Relaxed point defects in SiO2 (P41212)

Each is one defect in a periodic cell, named by the atoms that it adds and removes. Nearby atoms may have rearranged, and its site needn't be the most stable one. Unless it was free, the lattice is the bulk crystal's, which may come from another functional.

One interstitial He atom (HeO32Si16), relaxed in r2SCAN with the lattice free:
49
Lattice="-5.0154 -5.014 -7.0071 -5.014 -5.0154 7.0071 -5.0133 5.0133 7.0061" pbc="T T T"
O -6.227 -4.561 -2.957
O -6.533 -2.069 -2.225
Si -6.561 -3.597 -1.71
O -8.038 -3.926 -1.161
O -5.506 -3.791 -0.508
Si -8.989 -8.989 0
He -6.359 -6.359 0
Si -3.989 -3.989 0
Si -9.045 -4.04 0.09
O -3.794 -0.519 0.435
O -8.762 -0.494 0.452
O -8.974 -5.524 0.702
O -8.662 -2.982 1.246
O -3.699 -3 1.241
O -8.656 -8.051 1.269
Si -8.484 -1.452 1.721
Si -3.501 -1.468 1.705
Si -8.608 -6.559 1.878
O -1.975 -1.249 2.177
O -6.983 -1.239 2.27
O -7.125 -6.28 2.426
O -9.498 -1.129 2.929
O -4.472 -1.142 2.953
O -9.64 -6.414 3.109
Si -11.022 -1.019 3.434
Si -11.185 -6.171 3.503
Si -5.978 -0.965 3.503
Si -6.033 -6.009 3.572
O -11.427 -4.627 3.898
O -6.142 -4.485 4.077
O -6.155 0.542 4.053
O -11.293 -2.112 4.58
O -6.253 -1.97 4.736
O -6.262 3.038 4.829
Si -11.572 -3.595 5.128
Si -6.465 -3.47 5.285
Si -6.481 1.512 5.301
O -13.064 -3.642 5.737
O -7.996 -3.649 5.76
O -8.013 1.314 5.765
O -10.538 -3.961 6.304
O -5.507 -3.749 6.554
O -5.532 1.219 6.571
Si -9.053 -4.032 6.916
O -8.805 -0.492 7.514
O -8.939 -3.025 8.167
Si -8.611 -1.548 8.716
O -7.082 -1.52 9.231
O -9.574 -1.214 9.963
